Relaxed surfaces of ThB12 (Fm-3m)

Miller indices refer to the conventional cell with roughly a = 7.6 Å. A slab's termination, or an adsorbate's site, needn't be the most stable one. Unless it was free, the lattice is the bulk crystal's, which may come from another functional.

A (111) slab (36 B and 3 Th atoms), relaxed in r2SCAN with the first 13 atoms held:
39
Lattice="5.3734 0 0 -2.6867 4.6535 0 0 0 27.3022" pbc="T T F"
B -0.874 1.551 12.197
B 0.874 1.551 12.197
B -1.78 3.121 12.197
B 1.78 3.121 12.197
B -0.906 4.635 12.197
B 0.906 4.635 12.197
B 1.78 1.028 13.677
B 3.593 1.028 13.677
B 2.687 2.598 13.677
Th 0 3.102 14.391
B 0.906 0.523 15.105
B 4.467 0.523 15.105
B 2.687 3.607 15.105
B 1.787 0.002 7.792
B 3.586 0.002 7.792
B 0.895 1.547 7.792
B 4.478 1.547 7.792
B 1.794 3.105 7.792
B 3.579 3.105 7.792
B -0.884 2.592 9.326
B 0.884 2.592 9.326
B 0 4.124 9.326
Th 0 0 9.954
B 2.687 0.511 10.729
B 1.786 2.071 10.729
B 3.588 2.071 10.729
B 1.817 0.008 16.588
B 3.557 0.008 16.588
B 0.915 1.569 16.588
B 4.458 1.569 16.588
B 1.785 3.076 16.588
B 3.588 3.076 16.588
B 0 1.008 18.037
B -1.814 4.149 18.037
B 1.814 4.149 18.037
Th 2.687 1.551 18.799
B 0 2.18 19.237
B -0.798 3.563 19.237
B 0.798 3.563 19.237

A (110) slab (96 B and 8 Th atoms), relaxed in r2SCAN:
104
Lattice="5.3734 0 0 0 15.1982 0 0 0 26.3668" pbc="T T F"
Th 0.007 7.599 7.857
B 4.606 3.547 8.351
B 4.606 11.652 8.351
B 4.251 2.055 8.6
B 2.881 7.599 8.604
B 4.251 13.143 8.6
B 4.616 5.172 8.773
B 4.616 10.026 8.773
B 0.46 2.552 8.967
B 0.46 12.646 8.967
B 1.988 0 9.13
B 0.803 5.459 9.137
B 0.803 9.74 9.137
B 3.46 0.895 9.428
B 3.46 14.303 9.428
B 1.439 1.422 9.648
B 3.656 6.342 9.573
B 1.921 6.535 9.576
B 1.921 8.663 9.576
B 3.656 8.856 9.573
B 1.439 13.776 9.648
B 0.162 4.062 9.752
B 0.162 11.136 9.752
Th 2.756 3.815 10.387
Th 2.756 11.383 10.387
B 0.783 0 10.488
B 4.538 7.599 10.501
B 4.402 0 10.586
B 0.885 7.599 10.567
B 3.531 1.325 11.342
B 3.531 13.874 11.342
B 1.746 1.354 11.404
B 0.042 3.837 11.442
B 3.621 6.32 11.406
B 3.621 8.878 11.406
B 0.042 11.361 11.442
B 1.746 13.844 11.404
B 1.833 6.321 11.481
B 1.833 8.877 11.481
B 2.612 0 12.215
B 4.439 2.532 12.231
B 4.439 12.666 12.231
B 0.885 2.529 12.306
B 0.942 5.097 12.329
B 4.489 5.094 12.281
B 0.942 10.101 12.329
B 4.489 10.104 12.281
B 0.885 12.669 12.306
B 2.742 7.599 12.38
Th 5.314 0 13.186
B 1.82 3.793 13.206
B 3.553 3.806 13.161
Th 0.06 7.599 13.181
B 1.82 11.405 13.206
B 3.553 11.392 13.161
B 2.631 0 13.987
B 4.431 2.502 14.037
B 4.431 12.696 14.037
B 0.884 2.505 14.086
B 0.934 5.067 14.136
B 4.489 5.07 14.06
B 0.934 10.131 14.136
B 4.489 10.128 14.06
B 0.884 12.693 14.086
B 2.761 7.599 14.151
B 3.54 1.278 14.886
B 5.332 3.762 14.924
B 5.332 11.436 14.924
B 3.54 13.92 14.886
B 1.752 1.279 14.961
B 3.627 6.245 14.963
B 1.843 6.275 15.025
B 1.843 8.924 15.025
B 3.627 8.953 14.963
B 1.752 13.919 14.961
B 4.488 0 15.8
B 0.972 7.599 15.781
B 0.835 0 15.866
B 4.59 7.599 15.878
Th 2.617 3.784 15.979
Th 2.617 11.414 15.979
B 5.211 3.537 16.615
B 5.211 11.661 16.615
B 3.934 6.177 16.719
B 3.934 9.021 16.719
B 3.453 1.064 16.79
B 1.718 1.257 16.794
B 1.718 13.942 16.794
B 3.453 14.134 16.79
B 1.914 6.704 16.939
B 1.914 8.494 16.939
B 4.57 2.14 17.229
B 3.386 7.599 17.237
B 4.57 13.058 17.229
B 4.914 5.047 17.4
B 4.914 10.151 17.4
B 0.758 2.427 17.594
B 0.758 12.771 17.594
B 2.492 0 17.762
B 1.123 5.544 17.766
B 1.123 9.654 17.766
B 0.768 4.052 18.016
B 0.768 11.146 18.016
Th 5.366 0 18.51

A (100) slab (36 B and 3 Th atoms), relaxed in r2SCAN with the first 13 atoms held:
39
Lattice="5.3734 0 0 0 5.3734 0 0 0 25.7371" pbc="T T F"
B 0.906 0.906 11.61
B 4.467 0.906 11.61
B 0.906 4.467 11.61
B 4.467 4.467 11.61
B 1.78 1.78 12.846
B 3.593 1.78 12.846
B 1.78 3.593 12.846
B 3.593 3.593 12.846
Th 0 0 14.127
B 2.687 0.874 14.127
B 0.874 2.687 14.127
B 4.499 2.687 14.127
B 2.687 4.499 14.127
B 3.293 2.08 7.916
B 2.08 3.293 7.916
B 1.686 1.686 7.951
B 3.687 3.687 7.951
B 0.695 0.695 8.847
B 4.678 4.678 8.847
B 4.339 1.034 9.01
B 1.034 4.339 9.01
B 3.566 0.016 10.306
B 5.357 1.807 10.306
B 0.016 3.566 10.306
B 1.807 5.357 10.306
Th 2.687 2.687 10.457
B 1.789 1.789 15.395
B 3.592 1.781 15.387
B 1.781 3.592 15.387
B 3.585 3.585 15.395
B 0.934 0.934 16.655
B 4.438 0.935 16.658
B 0.935 4.438 16.658
B 4.44 4.44 16.655
B 1.881 0 17.734
B 3.493 0 17.734
B 0 1.881 17.734
B 0 3.493 17.734
Th 2.687 2.687 17.866

A (311) slab (60 B and 5 Th atoms), relaxed in r2SCAN with the first 21 atoms held:
65
Lattice="5.3734 0 0 -2.6867 8.9108 0 0 0 26.3306" pbc="T T F"
Th 0 0 11.247
B 2.687 0.791 11.62
B 1.78 3.796 11.62
B 3.593 3.796 11.62
B -0.906 6.754 11.647
B 0.906 6.754 11.647
B 0.874 2.43 12.392
B 4.499 2.43 12.392
B -1.78 7.017 13.138
B 1.78 7.017 13.138
B 1.78 1.064 13.165
B 3.593 1.064 13.165
B 2.687 4.07 13.165
Th 0 4.86 13.538
B 1.78 2.703 13.938
B 3.593 2.703 13.938
B 2.687 5.651 13.911
B -1.78 8.657 13.911
B 1.78 8.657 13.911
B -0.874 7.291 14.684
B 0.874 7.291 14.684
B 3.696 1.531 7.986
B 2.041 1.229 8.185
B -0.298 2.903 8.32
B -0.211 4.572 8.36
B 0.853 0.078 8.548
B 4.497 0.069 8.546
Th 2.624 3.904 8.886
B -0.955 5.979 8.856
B 0.69 5.698 9.223
B 0.868 1.889 9.297
B -0.899 7.733 9.303
B 0.859 7.657 9.314
B 4.491 1.819 9.476
B -1.88 6.408 10.171
B 1.823 6.4 10.173
B 1.774 2.164 10.844
B -0.889 5.129 10.802
B 3.586 2.149 10.89
B 0.924 5.128 10.938
B -0.024 8.095 10.865
B -0.007 0.041 15.443
B 0.888 2.949 15.369
B 4.47 2.955 15.382
B 1.782 5.939 15.482
B -1.795 5.955 15.496
Th 2.679 0.835 15.791
B -0.006 1.622 16.197
B -0.953 4.6 16.223
B 0.932 4.589 16.178
B -1.793 7.612 16.23
B 1.804 7.593 16.234
B 1.828 3.266 16.861
B 3.507 3.266 16.871
B 4.448 1.938 17.751
B 0.82 1.964 17.792
B 0.967 7.932 17.752
B -0.967 7.978 17.752
B -0.902 3.724 18.131
B 0.852 3.787 18.059
Th 2.663 5.794 18.099
B -0.027 6.736 18.308
B 3.503 0.612 18.388
B 1.776 0.671 18.416
B -0.049 5.063 18.486

A (211) slab (84 B and 7 Th atoms), relaxed in r2SCAN:
91
Lattice="5.3734 0 0 0 13.1621 0 0 0 25.9734" pbc="T T F"
B 0 3.532 7.742
B 0 5.197 7.882
B 1.865 11.716 8.198
B 3.508 11.716 8.198
Th 2.687 4.344 8.322
B 0.809 10.554 8.282
B 4.564 10.554 8.282
B 0.813 2.387 8.515
B 4.56 2.387 8.515
B 0.862 6.286 8.739
B 4.512 6.286 8.739
B 1.848 9.247 8.819
B 3.525 9.247 8.819
B 0.876 7.953 9.428
B 4.498 7.953 9.428
B 2.687 12.382 9.521
B 1.806 2.148 9.84
B 3.568 2.148 9.84
Th 0 13.055 9.753
B 1.767 10.908 9.928
B 3.606 10.908 9.928
B 1.849 6.511 10.028
B 3.525 6.511 10.028
B 2.687 0.695 10.388
B 0.926 5.126 10.458
B 4.448 5.126 10.458
B 1.782 3.656 10.873
B 3.592 3.656 10.873
B 0 8.045 11.004
B 0.866 2.16 11.381
B 4.508 2.16 11.381
B 0.892 10.945 11.425
B 4.482 10.945 11.425
Th 2.687 8.75 11.457
B 0.906 6.595 11.565
B 4.467 6.595 11.565
B 1.776 0.697 11.918
B 3.597 0.697 11.918
B 0 9.478 11.983
B 0.9 12.445 12.416
B 4.473 12.445 12.416
B 2.687 3.68 12.453
B 1.781 2.182 12.931
B 3.593 2.182 12.931
Th 0 4.387 12.987
B 1.781 6.593 13.042
B 3.593 6.593 13.042
B 1.813 10.968 12.987
B 3.561 10.968 12.987
B 2.687 5.095 13.521
B 0.9 9.492 13.557
B 4.473 9.492 13.557
B 0 12.459 13.991
B 1.776 8.078 14.055
B 3.597 8.078 14.055
B 0.906 2.18 14.408
B 4.467 2.18 14.408
Th 2.687 0.025 14.517
B 0.892 10.991 14.549
B 4.482 10.991 14.549
B 0.866 6.614 14.593
B 4.508 6.614 14.593
B 0 0.73 14.969
B 1.782 5.119 15.101
B 3.592 5.119 15.101
B 0.926 3.649 15.515
B 4.448 3.649 15.515
B 2.687 8.08 15.585
B 1.849 2.264 15.945
B 3.525 2.264 15.945
B 1.767 11.029 16.045
B 3.606 11.029 16.045
B 1.806 6.627 16.134
B 3.568 6.627 16.134
Th 0 8.882 16.221
B 0.876 0.821 16.546
B 4.498 0.821 16.546
B 2.687 9.555 16.452
B 0.862 2.489 17.235
B 4.512 2.489 17.235
B 1.848 12.689 17.154
B 3.525 12.689 17.154
B 0.813 6.388 17.458
B 4.56 6.388 17.458
Th 2.687 4.431 17.651
B 0.809 11.383 17.691
B 4.564 11.383 17.691
B 1.865 10.221 17.776
B 3.508 10.221 17.776
B 0 3.577 18.091
B 0 5.243 18.231

A (331) slab (72 B and 6 Th atoms), relaxed in r2SCAN:
78
Lattice="5.3734 0 0 2.6867 11.711 0 0 0 26.1217" pbc="T T F"
B 1.589 2.507 8.175
B 1.9 1 8.307
B 4.767 4.646 8.275
B 6.151 5.541 8.47
B 3.155 2.09 8.667
B 0.894 3.862 8.685
B 4.665 6.188 8.667
Th 5.33 8.688 8.723
B 4.052 3.402 9.033
B 4.577 11.235 9.096
B 2.772 8.794 9.521
B 6.141 11.066 9.492
B 1.852 5.012 9.625
B 3.581 5.051 9.554
B 2.81 0.835 9.799
B 6.183 6.443 10.048
B 3.599 10.238 10.129
B 7.244 10.13 10.173
B 4.42 6.528 10.286
Th 5.422 1.221 10.35
B 7.099 7.871 10.609
B 4.486 3.839 10.742
B 0.913 3.89 10.684
B 3.526 7.838 10.808
B 5.335 5.32 11.302
B 6.196 9.236 11.335
B 4.477 9.261 11.34
B 2.716 1.422 11.386
B 1.78 2.878 11.836
B 3.603 2.882 11.902
B 3.579 10.719 11.908
B 7.157 10.695 11.961
Th 2.685 5.562 12.196
B 1.775 0.385 12.483
B 3.602 0.376 12.531
B 3.582 8.228 12.531
B 7.152 8.205 12.494
B 0.866 1.852 13.038
B 5.364 5.733 12.997
B 4.507 1.846 13.083
B 2.696 9.676 13.125
B 1.771 3.322 13.591
B 3.598 3.314 13.638
B 4.478 7.182 13.591
B 6.281 7.205 13.628
Th 5.375 9.847 13.926
B 1.771 0.817 14.22
B 4.481 4.69 14.214
B 6.277 4.715 14.161
B 3.593 0.82 14.286
B 2.658 2.276 14.736
B 3.583 6.148 14.782
B 1.864 6.173 14.786
B 2.725 10.089 14.82
B 4.534 7.572 15.314
B 7.148 11.52 15.438
B 3.574 11.571 15.379
B 6.334 7.539 15.513
Th 5.325 2.477 15.771
B 3.64 8.882 15.836
B 6.19 5.28 15.949
B 4.461 5.171 15.993
B 7.251 8.966 16.073
B 2.564 2.863 16.323
B 6.208 10.398 16.496
B 1.919 4.343 16.629
B 5.288 6.616 16.601
B 4.479 10.358 16.568
B 3.483 4.174 17.025
B 1.321 0.297 17.089
Th 2.73 6.721 17.399
B 7.166 11.548 17.437
B 2.219 1.609 17.455
B 3.395 9.222 17.455
B 7.283 9.869 17.652
B 3.474 2.698 17.814
B 3.293 10.763 17.847
B 3.785 1.191 17.947

A (210) slab (84 B and 7 Th atoms), relaxed in r2SCAN with the first 34 atoms held:
91
Lattice="7.5991 0 0 -3.7996 8.4961 0 0 0 27.5145" pbc="T T F"
B 0 2.825 11.741
Th 0 0 11.761
B 3.8 5.671 11.782
B 2.518 1.146 12.334
B 5.081 1.146 12.334
B -1.282 3.972 12.314
B 1.282 3.972 12.314
B 0 6.777 12.334
B 1.282 2.252 12.887
B 6.317 2.252 12.887
B 0 5.118 12.887
B -1.282 7.923 12.908
B 1.282 7.923 12.908
B 3.8 6.224 13.44
B 3.8 0.573 13.481
Th 3.8 3.398 13.461
B 0 1.679 14.034
B -1.282 4.545 14.034
B 1.282 4.545 14.034
B -2.518 7.37 14.013
B 2.518 7.37 14.013
B 0 0.02 14.587
B 1.282 2.825 14.607
B 6.317 2.825 14.607
B -2.518 5.651 14.587
B 2.518 5.651 14.587
B 3.8 1.126 15.139
B 0 3.972 15.18
Th 0 6.797 15.16
B 2.518 2.272 15.713
B 5.081 2.272 15.713
B 3.8 5.077 15.733
B -2.518 7.943 15.733
B 2.518 7.943 15.733
B -1.55 6.552 8.16
B 3.771 4.306 8.333
Th 3.784 1.634 8.398
B -0.275 7.346 8.493
B 4.753 5.681 8.713
B 2.964 5.602 8.954
B 0.006 0.082 9.101
B 1.423 2.717 9.314
B 6.173 2.709 9.292
B 5.075 3.939 9.442
B 1.322 1.094 9.47
B 6.274 1.087 9.452
B 2.531 3.944 9.483
B 3.836 6.918 9.583
Th -0.002 5.082 10.043
B 0.019 7.903 10.035
B -0.004 2.302 10.101
B 2.553 0.55 10.621
B 5.051 0.559 10.612
B 3.805 3.342 10.626
B 2.485 6.227 10.625
B -2.493 6.246 10.668
B 3.799 1.717 11.198
B 2.505 4.53 11.219
B 5.097 4.545 11.179
B -1.263 7.341 11.206
B 1.266 7.327 11.177
B 2.487 0.574 16.266
B 5.114 0.575 16.267
B -2.526 6.218 16.285
B 2.527 6.218 16.286
B 3.798 3.452 16.418
B 0 4.573 16.729
Th -0.002 1.694 16.915
B 3.8 7.319 16.863
B 3.801 0.06 17.349
B -1.286 5.692 17.34
B 1.286 5.69 17.339
B 2.393 2.932 17.513
B 5.209 2.932 17.523
B 0.001 6.921 17.834
B 2.557 1.149 18.011
B 5.045 1.152 18.011
B -1.095 4.076 17.987
B 1.096 4.073 17.984
B 3.801 2.437 18.279
Th 3.794 5.135 18.556
B 3.801 7.74 18.589
B -0.945 6.242 19.064
B 0.947 6.245 19.064
B 1.34 0.566 19.203
B 6.26 0.568 19.208
B -2.211 7.438 19.302
B 2.214 7.44 19.304
B 0.005 3.21 19.434
B 0.002 1.533 19.649
B 0.006 4.767 19.585
